Relaxed surfaces of Pb2Dy3Er3B2 (Pmmm)

Miller indices refer to the conventional cell with roughly a = 5.0 Å, b = 5.0 Å, c = 10.0 Å. A slab's termination, or an adsorbate's site, needn't be the most stable one. Unless it was free, the lattice is the bulk crystal's, which may come from another functional.

A (010) slab (6 B, 9 Dy, 9 Er and 6 Pb atoms), relaxed in r2SCAN with the first 10 atoms held:
30
Lattice="4.971 0 0 0 9.9838 0 0 0 27.8731" pbc="T T F"
Dy 2.486 0 12.683
Er 0 2.509 12.683
B 2.486 2.509 12.683
Er 2.486 4.992 12.683
Er 0 7.475 12.683
B 2.486 7.475 12.683
Pb 0 0 15.19
Dy 2.486 2.507 15.19
Pb 0 4.992 15.19
Dy 2.486 7.477 15.19
Dy 2.486 0 7.63
Er 2.486 4.992 7.633
Er 0 2.526 7.672
B 2.486 2.504 7.681
Er 0 7.458 7.672
B 2.486 7.48 7.681
Pb 0 0 10.133
Dy 2.486 2.507 10.138
Dy 2.486 7.477 10.138
Pb 0 4.992 10.151
Dy 2.486 0 17.73
Er 0 2.51 17.747
B 2.486 2.507 17.748
Er 2.486 4.992 17.744
Er 0 7.474 17.747
B 2.486 7.476 17.748
Pb 0 0 19.923
Pb 0 4.992 19.934
Dy 2.486 2.501 20.207
Dy 2.486 7.483 20.207

A (001) slab (4 B, 6 Dy, 6 Er and 4 Pb atoms), relaxed in r2SCAN with the first 10 atoms held:
20
Lattice="4.971 0 0 0 5.0132 0 0 0 32.8006" pbc="T T F"
Pb 0 0 12.662
Er 2.486 2.507 12.662
Dy 2.486 0 15.147
Er 0 2.507 15.145
B 2.486 2.507 15.145
Pb 0 0 17.654
Dy 2.486 2.507 17.654
Dy 2.486 0 20.161
Er 0 2.507 20.163
B 2.486 2.507 20.163
Dy 2.486 2.507 7.674
Pb 0 0 7.951
Dy 2.486 0 10.148
Er 0 2.507 10.126
B 2.486 2.507 10.134
Pb 0 0 22.669
Er 2.486 2.507 22.675
Er 0 2.507 25.085
B 2.486 2.507 25.11
Dy 2.486 0 25.164

A (100) slab (6 B, 9 Dy, 9 Er and 6 Pb atoms), relaxed in r2SCAN with the first 10 atoms held:
30
Lattice="5.0132 0 0 0 9.9838 0 0 0 27.7676" pbc="T T F"
Pb 0 0 12.641
Er 2.507 2.509 12.641
Pb 0 4.992 12.641
Er 2.507 7.475 12.641
Dy 2.507 0 15.127
Dy 0 2.507 15.127
B 2.507 2.509 15.127
Er 2.507 4.992 15.127
Dy 0 7.477 15.127
B 2.507 7.475 15.127
Er 2.507 2.502 7.677
Er 2.507 7.482 7.677
Pb 0 0 7.928
Pb 0 4.992 7.924
Dy 2.507 0 10.109
Dy 0 2.51 10.112
B 2.507 2.507 10.107
Er 2.507 4.992 10.094
Dy 0 7.474 10.112
B 2.507 7.477 10.107
Er 2.507 2.508 17.645
Pb 0 4.992 17.649
Er 2.507 7.476 17.645
Pb 0 0 17.663
Dy 2.507 0 20.083
Dy 0 2.523 20.125
B 2.507 2.506 20.077
Er 2.507 4.992 20.081
Dy 0 7.461 20.125
B 2.507 7.478 20.077

A (011) slab (12 B, 18 Dy, 18 Er and 12 Pb atoms), relaxed in r2SCAN:
60
Lattice="9.942 0 0 0 11.1718 0 0 0 28.7805" pbc="T T F"
Dy 2.429 1.32 8.062
Pb 9.931 6.638 8.085
Er 9.903 9.789 8.502
B 2.462 10.271 8.749
Dy 7.796 4.373 8.857
Dy 2.216 4.545 8.88
B 7.448 10.032 8.852
Er 4.997 10.258 8.893
Er 2.461 7.863 9.816
Er 7.46 7.854 9.858
Pb 4.895 2.292 9.984
Pb 0.09 2.318 10.121
Dy 7.611 0.164 10.845
B 7.448 5.571 10.948
B 2.504 5.649 10.999
Er 4.969 5.552 10.988
Dy 2.348 11.104 11.103
Er 0.007 5.686 11.164
Pb 4.961 8.961 12.108
Dy 2.496 3.391 12.22
Dy 7.449 3.379 12.161
Pb 0.003 8.959 12.196
Er 4.971 1.091 13.213
Dy 7.435 6.75 13.226
Er 0.002 1.123 13.314
B 2.49 1.133 13.324
B 7.458 1.125 13.262
Dy 2.511 6.802 13.268
Er 7.461 10.052 14.274
Pb 0.004 4.501 14.422
Pb 4.975 4.498 14.359
Er 2.489 10.119 14.507
Dy 7.482 2.197 15.512
B 2.487 7.874 15.519
Er 4.973 7.876 15.466
B 7.461 7.865 15.456
Dy 2.464 2.249 15.554
Er 0 7.908 15.567
Pb 4.974 0.04 16.584
Dy 2.478 5.62 16.619
Dy 7.467 5.608 16.561
Pb 9.932 0.038 16.673
Er 4.978 3.313 17.616
Dy 7.319 9.067 17.677
B 7.475 3.35 17.782
B 2.477 3.428 17.832
Er 9.94 3.446 17.792
Dy 2.64 8.835 17.935
Pb 5.061 6.68 18.66
Pb 9.866 6.706 18.797
Er 2.489 1.145 18.922
Er 7.432 1.135 18.965
Dy 7.187 4.453 19.9
Dy 2.825 4.625 19.923
Er 0.026 9.913 19.888
B 2.477 10.139 19.928
B 7.433 9.899 20.031
Er 4.932 10.381 20.279
Pb 4.96 2.36 20.696
Dy 7.4 7.678 20.719
